Relaxed structures from a DFT study of interstitial Au in GeSi3 (P-4m2)

They can include metastable forms and reference structures, such as a clean host or a free molecule. Learned potentials proposed many of the starting structures, and made any amorphous part.

A periodic cell (AuGe12Si36, charge -1), relaxed in r2SCAN:
49
Lattice="-3.8855 -7.7711 -5.4926 3.8855 -7.7711 5.4926 -7.7711 3.8855 5.4926" pbc="T T T"
Ge -3.863 -7.819 -5.436
Si -5.799 -5.871 -2.718
Si -1.961 -5.871 -2.718
Si -1.953 -11.71 -1.454
Si -5.796 -7.821 -1.399
Si -1.971 -7.828 -1.432
Si -5.812 -3.938 -1.389
Si -1.936 -3.915 -1.413
Ge -3.865 -7.831 0.031
Ge -7.761 -3.934 0.022
Ge -3.861 -3.922 0.019
Si 0.006 -9.871 1.29
Si 0.009 -5.821 1.321
Si 0.011 -13.652 1.403
Si -3.881 -9.785 1.406
Si -7.769 -5.886 1.402
Si -3.869 -5.879 1.4
Si -3.87 -1.993 1.445
Si 0.006 -1.998 1.395
Si -7.792 -2.02 1.454
Si -5.815 -9.774 2.747
Si 1.937 -9.761 2.747
Au -0.135 -7.886 2.735
Si -9.715 -5.886 2.734
Si -5.813 -5.887 2.734
Si -5.816 -1.981 2.748
Si -1.961 -9.8 2.762
Si -1.951 -5.866 2.773
Si -1.919 -1.992 2.769
Si -5.806 -3.935 4.04
Si -5.83 -11.694 4.117
Si -5.82 -7.835 4.065
Si 1.968 -7.795 4.137
Si -1.935 -3.932 4.105
Si -5.791 -0.028 4.053
Si -2.076 -7.82 4.219
Ge -7.779 -7.916 5.405
Ge -7.76 -3.947 5.387
Ge -7.74 0.009 5.434
Ge -3.887 -3.936 5.497
Ge 0.025 -3.94 5.493
Ge -3.864 -0.05 5.484
Ge -3.993 -7.826 5.613
Ge -0.024 -7.799 5.611
Si -3.891 -5.851 6.929
Si 0.015 -5.837 6.949
Si -3.872 -1.985 6.889
Si -5.812 -1.959 8.215
Si -1.928 -5.846 8.251

A periodic cell (AuGe12Si36, charge -1), relaxed in r2SCAN:
49
Lattice="-3.8855 -7.7711 -5.4926 3.8855 -7.7711 5.4926 -7.7711 3.8855 5.4926" pbc="T T T"
Si -5.837 -5.857 -2.754
Si -1.937 -9.724 -2.729
Si -1.981 -5.89 -2.732
Si -1.932 -11.675 -1.412
Si -5.87 -7.781 -1.388
Si -1.953 -7.797 -1.394
Si -5.854 -3.913 -1.44
Si -2.11 -3.923 -1.257
Ge -7.81 -3.97 -0.092
Ge 0.001 -11.688 0.021
Ge -3.911 -7.788 0.008
Ge 0.003 -7.779 0.006
Ge -4.032 -3.91 0.114
Ge -0.059 -3.892 0.099
Si -7.773 -2.045 1.297
Si -0.015 -13.639 1.402
Si -3.911 -9.738 1.39
Si -0.005 -9.733 1.389
Si -3.935 -5.877 1.444
Si -0.004 -5.85 1.434
Si -7.797 -5.84 1.378
Si -3.912 -1.934 1.423
Si -0.003 -1.929 1.439
Au -8.059 0.011 2.64
Si -5.863 -9.74 2.711
Si -1.952 -9.741 2.718
Si -1.952 -5.838 2.731
Si -5.857 -1.964 2.726
Si -1.946 -1.928 2.737
Si 1.899 -9.705 2.769
Si -5.881 -5.848 2.753
Si 1.947 -5.846 2.757
Si -5.864 -11.676 4.023
Si -5.88 -7.799 4.044
Si -1.93 -7.79 4.023
Si -1.925 -3.88 4.028
Si 1.933 -7.78 4.1
Si -5.851 -3.89 4.053
Si -5.89 0.003 4.076
Ge -3.888 -7.783 5.359
Ge -3.881 -3.811 5.397
Ge -0.019 -7.783 5.489
Ge -0.004 -3.899 5.469
Ge -3.933 0.004 5.501
Ge -7.764 3.862 5.485
Si -3.888 -5.739 6.77
Si -0.005 -5.831 6.876
Si -3.912 -1.94 6.857
Si -1.954 -5.803 8.184

A periodic cell (AuGe12Si36, charge -1), relaxed in r2SCAN:
49
Lattice="-3.8855 -7.7711 -5.4926 3.8855 -7.7711 5.4926 -7.7711 3.8855 5.4926" pbc="T T T"
Si -5.733 -5.723 -2.713
Si -1.858 -11.502 -1.541
Si -5.866 -7.703 -1.418
Si -1.947 -7.689 -1.418
Si -5.772 -3.794 -1.435
Si -1.922 -3.812 -1.423
Ge -3.833 -11.287 -0.292
Ge -7.786 -7.736 0.038
Ge -3.904 -7.684 -0.006
Ge -7.708 -3.818 -0.043
Ge -3.855 -3.827 -0.01
Ge -0.05 -3.876 0.069
Si -3.862 -9.609 1.341
Si -7.709 -5.739 1.35
Si 0.036 -13.537 1.38
Si 0.027 -9.672 1.366
Si -3.859 -5.763 1.365
Si -0.009 -5.816 1.432
Si -7.735 -1.904 1.392
Si -3.888 -1.881 1.379
Si 0.016 -1.884 1.385
Si -3.928 0.669 2.399
Si -5.785 -9.679 2.723
Si -1.923 -9.667 2.689
Si -5.787 -5.776 2.726
Si -1.95 -5.78 2.745
Si -9.636 -5.689 2.653
Si -9.679 -1.864 2.73
Si -1.949 -1.847 2.691
Si -5.806 -1.914 2.76
Si -1.964 -7.743 4.029
Si 1.986 -7.712 4.032
Si -1.942 -3.784 3.991
Si -5.794 -11.612 4.076
Si -5.79 -7.728 4.056
Si -5.809 -3.853 4.083
Si -5.902 -0.009 4.176
Ge -0.006 -7.839 5.345
Ge -7.747 -7.718 5.446
Ge -7.743 -11.599 5.476
Ge -3.855 -7.744 5.48
Ge -7.767 -3.84 5.48
Ge -3.835 -3.838 5.471
Au 0.579 -5.551 6.289
Si -3.827 -5.799 6.86
Si -3.861 -1.91 6.9
Si -5.776 -5.771 8.183
Si -5.809 -1.865 8.226
Si -1.998 -5.836 8.342

A periodic cell (AuGe12Si36, atomic moments summing to 0.4 μB), relaxed in r2SCAN:
49
Lattice="-3.8855 -7.7711 -5.4926 3.8855 -7.7711 5.4926 -7.7711 3.8855 5.4926" pbc="T T T"
Si -1.94 -9.698 -2.74
Si -5.917 -5.842 -2.684
Si -1.952 -5.819 -2.702
Si -1.977 -11.653 -1.431
Si -5.838 -7.794 -1.379
Si -1.939 -7.764 -1.396
Si -5.804 -3.873 -1.417
Si -1.925 -3.867 -1.398
Ge -0.062 -11.606 -0.002
Ge -7.765 -7.773 0.036
Ge -3.879 -7.772 0.002
Ge -7.716 -3.923 0.013
Ge -3.863 -3.875 -0.009
Ge -0.042 -0.05 -0.009
Si -3.899 -9.716 1.386
Si -0.007 -9.687 1.407
Si -7.765 -5.837 1.421
Si -3.865 -5.818 1.374
Si 0 -5.824 1.393
Si 0.007 -1.957 1.412
Si -3.864 -1.943 1.401
Si -0.115 -13.595 1.462
Si -7.669 -1.947 1.488
Si -5.84 -9.712 2.717
Si -1.957 -9.712 2.735
Si 1.938 -9.714 2.743
Si -1.94 -5.827 2.739
Si 1.935 -5.824 2.743
Si -5.801 -5.75 2.708
Si -5.742 -1.934 2.822
Si -1.935 -1.948 2.758
Si -5.81 -11.74 4.006
Si -5.841 -7.693 4.016
Si -1.926 -7.773 4.062
Si 1.925 -7.771 4.059
Si -5.813 -3.882 4.104
Si -1.952 -3.894 4.085
Si -5.801 0.004 4.112
Au -5.827 -9.725 5.535
Ge 0.003 -7.784 5.485
Ge -3.841 -7.74 5.491
Ge -7.766 -3.872 5.494
Ge -3.881 -3.901 5.502
Ge -0.015 -3.888 5.491
Ge -7.755 0.005 5.501
Si -3.901 -5.831 6.888
Si -0.015 -5.843 6.867
Si -3.902 -1.956 6.888
Si -1.95 -5.911 8.191

A periodic cell (AuGe12Si36, atomic moments summing to 0.3 μB), relaxed in r2SCAN:
49
Lattice="-3.8855 -7.7711 -5.4926 3.8855 -7.7711 5.4926 -7.7711 3.8855 5.4926" pbc="T T T"
Si -1.949 -9.748 -2.754
Si -5.864 -5.873 -2.738
Si -1.936 -5.849 -2.733
Si -1.94 -11.718 -1.464
Si -5.864 -7.817 -1.427
Si -1.895 -7.804 -1.436
Si -5.847 -3.921 -1.419
Si -1.928 -3.908 -1.413
Ge -3.868 -7.831 -0.115
Ge 0 -7.808 0.027
Ge -7.743 -3.885 0.045
Ge -3.894 -3.887 -0.044
Ge 0.004 -3.927 0.011
Ge -0.033 -0.05 0.032
Ge -0.136 -11.731 0.101
Ge -7.746 -7.801 0.051
Si -3.825 -9.908 1.268
Si -0.008 -9.744 1.435
Si 0.001 -5.865 1.409
Si -7.771 -5.838 1.421
Si -3.876 -5.818 1.36
Si -3.913 -1.978 1.384
Si -0.02 -1.993 1.414
Si -0.021 -13.68 1.454
Si -7.758 -1.948 1.451
Au -4.695 -7.91 2.484
Si -5.835 -10 2.638
Si -1.966 -9.759 2.741
Si -1.951 -5.846 2.721
Si -1.975 -1.983 2.727
Si 1.949 -9.736 2.766
Si -5.876 -5.673 2.806
Si -5.813 -1.9 2.782
Si -1.979 -3.925 4.039
Si -2.026 -7.791 4.067
Si 1.909 -7.805 4.109
Si -5.825 -3.798 4.138
Si -5.803 0.01 4.127
Si -5.817 -11.706 4.181
Si -5.912 -7.468 4.432
Ge -0.01 -4.038 5.371
Ge -0.058 -7.819 5.486
Ge -3.874 -3.933 5.494
Ge -3.866 -7.735 5.639
Si -0.019 -5.885 6.882
Si -3.899 -2.013 6.88
Si -3.846 -5.794 6.994
Si -5.818 -2.009 8.227
Si -1.906 -5.821 8.309

A periodic cell (AuGe12Si36, charge +1), relaxed in r2SCAN:
49
Lattice="-3.8855 -7.7711 -5.4926 3.8855 -7.7711 5.4926 -7.7711 3.8855 5.4926" pbc="T T T"
Si -5.892 -5.774 -2.76
Au -3.898 -8.453 -2.297
Si -1.93 -11.652 -1.401
Si -6.008 -7.678 -1.357
Si -1.98 -3.865 -1.438
Si -5.857 -3.836 -1.436
Si -1.798 -7.686 -1.329
Ge 0 -11.69 0.014
Ge -3.893 -11.58 -0.028
Ge -7.791 -3.836 -0.035
Ge -3.918 -3.82 -0.043
Ge -3.913 -7.661 0.152
Si 0 -2.049 1.205
Si -7.724 -5.768 1.35
Si -3.961 -1.877 1.324
Si -0.029 -13.652 1.403
Si -0.003 -9.759 1.421
Si -3.899 -9.674 1.412
Si -0.002 -5.848 1.429
Si -3.889 -5.686 1.431
Si -7.79 -1.911 1.374
Si -5.841 -9.683 2.742
Si -1.954 -9.671 2.738
Si -9.605 -5.867 2.71
Si -2.072 -1.98 2.683
Si -9.711 -1.914 2.736
Si -5.857 -1.926 2.724
Si -5.832 -5.792 2.756
Si -1.948 -5.792 2.754
Si 1.934 -5.811 2.758
Si -5.852 0.014 4.042
Si -5.841 -11.63 4.052
Si 1.908 -7.755 4.061
Si -5.842 -7.749 4.08
Si -1.968 -7.734 4.07
Si -5.817 -3.854 4.08
Si -1.959 -3.86 4.081
Ge -7.801 -0.131 5.412
Ge -3.903 -7.742 5.479
Ge -0.027 -7.699 5.461
Ge -3.888 -3.871 5.49
Ge -7.679 -3.918 5.578
Ge -4.005 0 5.561
Si -3.902 -5.811 6.879
Si -0.036 -5.764 6.855
Si -3.906 -1.953 6.91
Si -5.832 -5.811 8.232
Si -1.965 -5.797 8.217
Ge -3.907 -3.91 10.912

A periodic cell (AuGe12Si36, charge +1), relaxed in HSE06:
49
Lattice="-3.8855 -7.7711 -5.4926 3.8855 -7.7711 5.4926 -7.7711 3.8855 5.4926" pbc="T T T"
Si -5.8 -5.859 -2.757
Si -1.964 -5.882 -2.762
Si -1.936 -11.696 -1.434
Si -5.778 -7.793 -1.419
Si -1.928 -7.814 -1.428
Si -2.098 -3.977 -1.366
Si -5.837 -3.908 -1.424
Ge -3.851 -7.803 -0.011
Ge -7.755 -3.848 0.009
Ge -7.626 -7.728 0.091
Ge 0.015 -3.987 0.145
Ge -3.97 -3.9 0.073
Si -0.056 -9.8 1.309
Si 0.005 -13.672 1.362
Si -3.875 -9.743 1.381
Si 0.008 -5.968 1.42
Si -3.873 -5.878 1.398
Si -7.739 -5.772 1.423
Si 0.025 -1.967 1.402
Si -7.75 -1.895 1.414
Si -3.86 -1.946 1.412
Si -1.94 -9.75 2.72
Si -5.798 -9.746 2.742
Si 1.837 -9.7 2.662
Si -9.692 -5.862 2.74
Si -1.936 -5.869 2.74
Si -1.91 -1.962 2.739
Si -5.8 -5.856 2.752
Si -5.783 -1.959 2.769
Au -7.743 0.645 3.169
Si -5.8 -11.669 4.09
Si -5.826 -7.809 4.058
Si -1.923 -7.813 4.056
Si 1.949 -7.818 4.057
Si -5.807 -3.914 4.067
Si -1.891 -3.91 4.054
Si -5.645 -0.073 4.194
Ge -7.766 -7.862 5.449
Ge -3.873 -7.755 5.428
Ge -3.847 -3.752 5.412
Ge 0.014 -7.819 5.46
Ge -7.757 -3.956 5.45
Ge 0.027 -3.907 5.479
Ge -7.765 3.818 5.454
Si -3.867 -5.722 6.696
Si 0.075 -5.876 6.825
Si -3.856 -1.922 6.922
Si -1.8 -5.797 8.202
Si -5.817 -1.983 8.235

A periodic cell (AuGe12Si36, net moment 1 μB), relaxed in HSE06:
49
Lattice="-3.8855 -7.7711 -5.4926 3.8855 -7.7711 5.4926 -7.7711 3.8855 5.4926" pbc="T T T"
Si -5.836 -5.812 -2.757
Au -3.939 -7.782 -2.712
Si -1.94 -3.894 -1.456
Si -1.921 -11.652 -1.434
Si -5.801 -3.882 -1.416
Si -5.953 -7.777 -1.311
Si -1.837 -7.76 -1.347
Ge -3.845 -11.653 -0.011
Ge -7.748 -3.888 -0.024
Ge -3.855 -3.889 -0.022
Ge -3.879 -7.762 0.085
Si 0.022 -13.531 1.284
Si 0.031 -2.022 1.283
Si -3.852 -9.732 1.408
Si 0.03 -9.72 1.388
Si -7.743 -5.806 1.398
Si -3.85 -5.793 1.414
Si 0.032 -5.824 1.396
Si -3.866 -1.955 1.372
Si -7.734 -1.943 1.364
Si -5.796 -9.712 2.725
Si -1.907 -9.714 2.74
Si -9.675 -5.833 2.73
Si -5.792 -5.81 2.731
Si -1.903 -5.826 2.747
Si -5.799 -1.955 2.723
Si -1.945 -1.973 2.733
Si -9.669 -1.926 2.705
Si -5.784 -11.661 4.033
Si -5.777 -7.761 4.04
Si 1.933 -7.787 4.045
Si -5.816 -0.011 4.043
Si -1.905 -7.774 4.072
Si -5.789 -3.881 4.081
Si -1.903 -3.891 4.081
Ge -7.73 -7.699 5.41
Ge -7.766 -0.079 5.406
Ge -3.853 -7.773 5.466
Ge 0.028 -7.781 5.485
Ge -7.678 -3.881 5.544
Ge -3.849 -3.89 5.482
Ge -3.982 -0.009 5.576
Si -3.861 -5.838 6.866
Si 0.02 -5.835 6.859
Si -3.877 -1.974 6.909
Si -5.803 -5.842 8.208
Si -1.915 -5.835 8.206
Si -5.815 -1.947 8.24
Ge -3.862 -3.89 10.869

A periodic cell (AuGe12Si36, charge -1), relaxed in HSE06:
49
Lattice="-3.8855 -7.7711 -5.4926 3.8855 -7.7711 5.4926 -7.7711 3.8855 5.4926" pbc="T T T"
Si -5.807 -5.752 -2.803
Si -2.006 -9.726 -2.74
Si -1.972 -5.819 -2.748
Si -5.836 -7.687 -1.475
Si -2.05 -11.641 -1.352
Si -1.95 -7.767 -1.415
Si -5.858 -3.868 -1.402
Si -1.965 -3.874 -1.407
Ge -0.038 -11.629 -0.03
Ge -0.009 -7.789 0
Ge -3.901 -7.743 -0.022
Ge -7.81 -3.901 0.02
Ge -3.914 -3.887 0.005
Ge -0.027 -3.894 0.012
Ge -3.947 -11.632 0.069
Si 0.004 -13.566 1.351
Si -0.01 -9.718 1.411
Si -0.104 -5.855 1.388
Si -7.826 -5.847 1.403
Si -3.956 -5.833 1.378
Si -7.806 -1.948 1.399
Si -0.046 -1.927 1.375
Si -3.899 -9.67 1.452
Si -3.939 -1.981 1.453
Si -5.881 -5.85 2.721
Si -2.019 -5.881 2.691
Si -5.827 -9.69 2.817
Si -1.932 -9.692 2.774
Si 1.921 -9.684 2.764
Si -5.884 -1.966 2.769
Si -1.963 -1.93 2.755
Si 1.624 -5.839 2.936
Si -1.94 -3.937 4.028
Si -5.854 -11.649 4.101
Si -1.977 -7.764 4.108
Si -5.845 -7.746 4.105
Si -5.863 -3.924 4.066
Si -5.86 -0.008 4.081
Si 1.818 -7.787 4.169
Ge -3.904 -3.98 5.411
Ge -3.902 0.047 5.438
Ge -3.918 -7.762 5.522
Ge 3.834 -7.753 5.472
Ge -0.08 -7.817 5.585
Si -2.385 -1.925 5.766
Si -3.898 -5.826 6.908
Si -0.023 -5.83 6.912
Au -4.179 -2.089 7.246
Si -1.964 -5.819 8.258

A periodic cell (AuGe12Si36, charge +1), relaxed in DD-RSH-CAM:
49
Lattice="-3.8855 -7.7711 -5.4926 3.8855 -7.7711 5.4926 -7.7711 3.8855 5.4926" pbc="T T T"
Si -5.798 -5.86 -2.756
Si -1.964 -5.88 -2.761
Si -1.936 -11.697 -1.439
Si -5.775 -7.794 -1.425
Si -1.927 -7.814 -1.435
Si -2.103 -3.975 -1.365
Si -5.839 -3.909 -1.43
Ge -3.849 -7.803 -0.011
Ge -7.756 -3.848 0.008
Ge -7.619 -7.725 0.095
Ge 0.013 -3.992 0.145
Ge -3.977 -3.9 0.077
Si -0.061 -9.8 1.312
Si 0.006 -13.674 1.366
Si -3.876 -9.743 1.386
Si 0.007 -5.971 1.429
Si -3.873 -5.879 1.404
Si -7.738 -5.769 1.43
Si 0.025 -1.971 1.405
Si -7.751 -1.896 1.418
Si -3.861 -1.945 1.418
Si -1.942 -9.75 2.721
Si -5.798 -9.747 2.744
Si 1.834 -9.703 2.658
Si -9.693 -5.862 2.74
Si -1.938 -5.871 2.742
Si -1.909 -1.962 2.737
Si -5.799 -5.856 2.753
Si -5.784 -1.955 2.77
Au -7.743 0.638 3.165
Si -1.889 -3.909 4.046
Si -5.8 -11.672 4.083
Si -5.825 -7.81 4.054
Si -1.924 -7.815 4.053
Si 1.949 -7.822 4.051
Si -5.807 -3.912 4.06
Si -5.641 -0.071 4.195
Ge -7.766 -7.864 5.449
Ge -3.873 -7.751 5.431
Ge -7.756 -3.955 5.449
Ge -3.845 -3.743 5.407
Ge 0.015 -7.82 5.459
Ge 0.027 -3.906 5.479
Ge -7.764 3.815 5.454
Si -3.866 -5.711 6.698
Si 0.08 -5.876 6.827
Si -3.857 -1.919 6.93
Si -1.797 -5.799 8.198
Si -5.817 -1.985 8.237

A periodic cell (AuGe12Si36, net moment 1 μB), relaxed in DD-RSH-CAM:
49
Lattice="-3.8855 -7.7711 -5.4926 3.8855 -7.7711 5.4926 -7.7711 3.8855 5.4926" pbc="T T T"
Si -5.838 -5.811 -2.756
Au -3.938 -7.781 -2.714
Si -1.941 -3.893 -1.462
Si -1.92 -11.652 -1.438
Si -5.801 -3.881 -1.42
Si -5.958 -7.777 -1.314
Si -1.832 -7.759 -1.349
Ge -3.845 -11.653 -0.011
Ge -7.749 -3.887 -0.025
Ge -3.854 -3.889 -0.021
Ge -3.88 -7.761 0.084
Si 0.02 -13.524 1.284
Si 0.03 -2.029 1.284
Si -3.851 -9.73 1.412
Si 0.029 -9.72 1.395
Si -7.742 -5.804 1.403
Si -3.849 -5.794 1.419
Si 0.032 -5.824 1.403
Si -3.868 -1.955 1.376
Si -7.734 -1.944 1.369
Si -5.796 -9.712 2.725
Si -1.909 -9.713 2.741
Si -9.674 -5.834 2.73
Si -5.791 -5.811 2.731
Si -1.904 -5.827 2.748
Si -5.799 -1.955 2.723
Si -1.946 -1.974 2.733
Si -9.669 -1.925 2.703
Si -5.787 -11.661 4.028
Si -5.772 -7.762 4.033
Si 1.932 -7.787 4.04
Si -5.814 -0.011 4.036
Si -1.905 -7.774 4.067
Si -5.789 -3.881 4.074
Si -1.903 -3.892 4.076
Ge -7.726 -7.693 5.407
Ge -7.765 -0.086 5.403
Ge -3.851 -7.772 5.467
Ge 0.028 -7.781 5.487
Ge -7.673 -3.882 5.547
Ge -3.849 -3.89 5.482
Ge -3.986 -0.01 5.581
Si -3.861 -5.837 6.871
Si 0.019 -5.835 6.863
Si -3.877 -1.977 6.916
Si -5.802 -5.842 8.208
Si -1.916 -5.834 8.205
Si -5.814 -1.947 8.242
Ge -3.863 -3.89 10.871

A periodic cell (AuGe12Si36, charge -1), relaxed in DD-RSH-CAM:
49
Lattice="-3.8855 -7.7711 -5.4926 3.8855 -7.7711 5.4926 -7.7711 3.8855 5.4926" pbc="T T T"
Si -5.801 -5.75 -2.805
Si -2.009 -9.725 -2.741
Si -1.971 -5.819 -2.747
Si -5.835 -7.686 -1.481
Si -2.053 -11.637 -1.354
Si -1.95 -7.767 -1.421
Si -5.858 -3.867 -1.409
Si -1.965 -3.874 -1.412
Ge -0.037 -11.627 -0.031
Ge -0.007 -7.791 -0.002
Ge -3.901 -7.745 -0.023
Ge -7.81 -3.902 0.02
Ge -3.914 -3.888 0.005
Ge -0.026 -3.894 0.012
Ge -3.949 -11.631 0.073
Si 0.008 -13.565 1.353
Si -0.009 -9.718 1.417
Si -0.104 -5.857 1.389
Si -7.829 -5.847 1.409
Si -3.956 -5.834 1.382
Si -7.806 -1.948 1.403
Si -0.05 -1.927 1.38
Si -3.896 -9.668 1.459
Si -3.94 -1.983 1.46
Si -5.881 -5.851 2.719
Si -2.018 -5.881 2.689
Si -5.825 -9.69 2.812
Si -1.93 -9.691 2.775
Si 1.923 -9.684 2.765
Si -5.885 -1.966 2.771
Si -1.965 -1.93 2.758
Si 1.61 -5.839 2.947
Si -1.936 -3.938 4.021
Si -5.854 -11.648 4.094
Si -1.977 -7.762 4.102
Si -5.845 -7.746 4.098
Si -5.86 -3.926 4.06
Si -5.859 -0.009 4.077
Si 1.815 -7.791 4.168
Ge -3.899 -3.98 5.408
Ge -3.898 0.047 5.438
Ge -3.919 -7.762 5.521
Ge 3.835 -7.753 5.471
Ge -0.083 -7.818 5.589
Si -2.38 -1.925 5.765
Si -3.896 -5.825 6.913
Si -0.02 -5.829 6.919
Au -4.192 -2.088 7.252
Si -1.963 -5.82 8.259

A periodic cell (AuGe12Si36, charge +1), relaxed in HSE06:
49
Lattice="-3.8855 -7.7711 -5.4926 3.8855 -7.7711 5.4926 -7.7711 3.8855 5.4926" pbc="T T T"
Si -5.896 -5.776 -2.762
Au -3.9 -8.432 -2.31
Si -1.928 -11.639 -1.401
Si -6.013 -7.681 -1.355
Si -1.982 -3.873 -1.439
Si -5.863 -3.841 -1.431
Si -1.797 -7.688 -1.322
Ge -0.003 -11.689 0.012
Ge -3.889 -11.582 -0.027
Ge -7.802 -3.831 -0.036
Ge -3.921 -3.821 -0.041
Ge -3.922 -7.66 0.151
Si 0.006 -2.055 1.205
Si -7.725 -5.769 1.341
Si -3.962 -1.874 1.324
Si -0.03 -13.654 1.4
Si -0.012 -9.765 1.419
Si -3.893 -9.675 1.408
Si 0.005 -5.846 1.441
Si -3.891 -5.687 1.435
Si -7.783 -1.911 1.378
Si -5.828 -9.679 2.749
Si -1.953 -9.675 2.744
Si 1.93 -9.701 2.736
Si -9.604 -5.856 2.704
Si -2.072 -1.976 2.679
Si -9.711 -1.922 2.732
Si -5.852 -1.931 2.732
Si -5.839 -5.799 2.756
Si -1.948 -5.789 2.758
Si 1.947 -5.803 2.762
Si -5.846 0.018 4.039
Si -5.85 -11.634 4.051
Si 1.904 -7.759 4.052
Si -5.841 -7.749 4.093
Si -1.961 -7.731 4.068
Si -5.822 -3.863 4.084
Si -1.953 -3.852 4.081
Ge -7.798 -0.137 5.41
Ge -3.895 -7.741 5.475
Ge -0.02 -7.695 5.463
Ge -3.888 -3.874 5.486
Ge -7.68 -3.918 5.585
Ge -4.006 -0.001 5.565
Si -0.038 -5.755 6.85
Si -3.912 -5.812 6.874
Si -3.89 -1.956 6.912
Si -1.969 -5.795 8.207
Ge -3.916 -3.912 10.912

A periodic cell (AuGe12Si36, charge +1), relaxed in DD-RSH-CAM:
49
Lattice="-3.8855 -7.7711 -5.4926 3.8855 -7.7711 5.4926 -7.7711 3.8855 5.4926" pbc="T T T"
Si -5.898 -5.777 -2.759
Au -3.901 -8.412 -2.323
Si -1.928 -11.637 -1.407
Si -6.018 -7.683 -1.354
Si -1.984 -3.873 -1.444
Si -5.863 -3.84 -1.436
Si -1.793 -7.688 -1.322
Ge -0.003 -11.692 0.011
Ge -3.888 -11.58 -0.028
Ge -7.801 -3.833 -0.036
Ge -3.921 -3.823 -0.042
Ge -3.921 -7.657 0.149
Si 0.005 -2.065 1.207
Si -7.722 -5.769 1.345
Si -3.964 -1.876 1.327
Si -0.033 -13.656 1.403
Si -0.012 -9.769 1.424
Si -3.892 -9.672 1.41
Si 0.005 -5.848 1.445
Si -3.891 -5.687 1.441
Si -7.785 -1.912 1.382
Si -5.827 -9.679 2.748
Si -1.953 -9.674 2.744
Si 1.931 -9.7 2.737
Si -9.604 -5.853 2.703
Si -2.071 -1.975 2.677
Si -9.713 -1.922 2.732
Si -5.854 -1.931 2.731
Si -5.838 -5.798 2.758
Si -1.947 -5.788 2.759
Si 1.946 -5.803 2.764
Si -5.85 -11.633 4.048
Si -5.846 0.019 4.033
Si 1.904 -7.758 4.051
Si -5.84 -7.749 4.089
Si -1.961 -7.73 4.065
Si -5.819 -3.861 4.08
Si -1.952 -3.85 4.077
Ge -7.799 -0.145 5.405
Ge -3.895 -7.742 5.476
Ge -0.021 -7.696 5.465
Ge -3.886 -3.874 5.486
Ge -7.674 -3.921 5.589
Ge -4.012 -0.003 5.569
Si -3.912 -5.812 6.878
Si -0.039 -5.754 6.853
Si -3.892 -1.957 6.917
Si -1.97 -5.793 8.207
Ge -3.915 -3.918 10.914

A periodic cell (AuGe12Si36, atomic moments summing to 0.4 μB), relaxed in r2SCAN:
49
Lattice="-3.8855 -7.7711 -5.4926 3.8855 -7.7711 5.4926 -7.7711 3.8855 5.4926" pbc="T T T"
Si -1.928 -9.734 -2.705
Si -5.819 -5.862 -2.73
Si -1.954 -5.888 -2.713
Si -1.928 -11.682 -1.382
Si -5.812 -7.792 -1.384
Si -1.935 -7.806 -1.368
Si -5.818 -3.92 -1.412
Si -2.032 -3.92 -1.3
Ge -7.774 -3.969 -0.051
Ge -3.872 -11.685 0.024
Ge 0.006 -11.697 0.035
Ge -3.882 -7.794 0.031
Ge 0.013 -7.792 0.032
Ge 0.003 -0.024 0.025
Ge -7.698 -7.781 0.085
Ge -3.961 -3.92 0.103
Ge -0.002 -3.914 0.125
Si -7.772 -2.036 1.334
Si 0.005 -13.64 1.42
Si -3.891 -9.742 1.413
Si -0.008 -9.748 1.405
Si -7.766 -5.831 1.431
Si -3.886 -1.95 1.435
Si 0.014 -1.938 1.45
Si -3.895 -5.878 1.457
Si 0.014 -5.875 1.461
Si -1.943 -9.75 2.75
Au -7.777 0.042 2.736
Si -5.829 -9.755 2.757
Si 1.916 -9.715 2.761
Si -1.932 -5.851 2.771
Si 1.959 -5.856 2.793
Si -5.841 -5.85 2.78
Si -5.819 -1.98 2.775
Si -1.929 -1.952 2.764
Si -5.852 -11.688 4.082
Si -5.869 -7.806 4.072
Si -1.926 -7.804 4.067
Si 1.942 -7.801 4.118
Si -5.833 -3.908 4.098
Si -1.903 -3.895 4.077
Si -5.751 -0.024 4.191
Ge -3.894 -7.781 5.403
Ge -3.862 -3.802 5.432
Ge -0.008 -7.797 5.513
Si -3.898 -5.734 6.788
Si 0.009 -5.859 6.907
Si -3.88 -1.958 6.923
Si -1.93 -5.824 8.238

A periodic cell (AuGe12Si36, atomic moments summing to 0.4 μB), relaxed in r2SCAN:
49
Lattice="-3.8855 -7.7711 -5.4926 3.8855 -7.7711 5.4926 -7.7711 3.8855 5.4926" pbc="T T T"
Ge -3.887 -7.8 -5.368
Si -1.927 -9.741 -2.7
Si -5.814 -5.838 -2.729
Si -1.928 -5.849 -2.705
Si -1.944 -11.686 -1.374
Si -5.789 -7.78 -1.416
Si -1.928 -7.796 -1.382
Si -5.812 -3.907 -1.384
Si -1.935 -3.92 -1.368
Ge -7.748 -7.687 -0.06
Ge 0.003 -11.681 0.025
Ge -3.871 -7.8 0.024
Ge 0.006 -7.812 0.035
Ge -3.882 -3.908 0.031
Ge 0.013 -3.906 0.032
Ge -7.698 -3.895 0.085
Si 0.014 -13.595 1.45
Si 0.005 -9.754 1.42
Si -3.877 -9.744 1.414
Si -3.891 -5.857 1.414
Si -0.008 -5.863 1.405
Si -7.766 -5.844 1.43
Si -7.766 -1.946 1.431
Si -3.895 -1.992 1.457
Si 0.014 -1.989 1.461
Si -5.815 -9.709 2.746
Si -1.943 -5.865 2.75
Si 1.931 -9.773 2.78
Si -1.933 -9.747 2.763
Si -5.829 -5.87 2.757
Si 1.916 -5.829 2.761
Si -5.841 -1.964 2.78
Si -1.932 -1.965 2.771
Si -5.852 -7.802 4.082
Si -1.932 -7.806 4.081
Si -5.869 -3.921 4.072
Si -1.926 -3.918 4.067
Si -5.833 -0.022 4.098
Si -5.751 -11.681 4.191
Si 1.853 -7.806 4.193
Ge -3.889 -7.855 5.441
Ge -3.894 -3.896 5.403
Ge -0.008 -3.912 5.513
Ge -0.075 -7.805 5.595
Si -3.887 -5.921 6.827
Si -3.898 -1.849 6.788
Si 0 -5.836 6.928
Au -3.891 -3.843 8.229
Si -1.933 -5.866 8.268
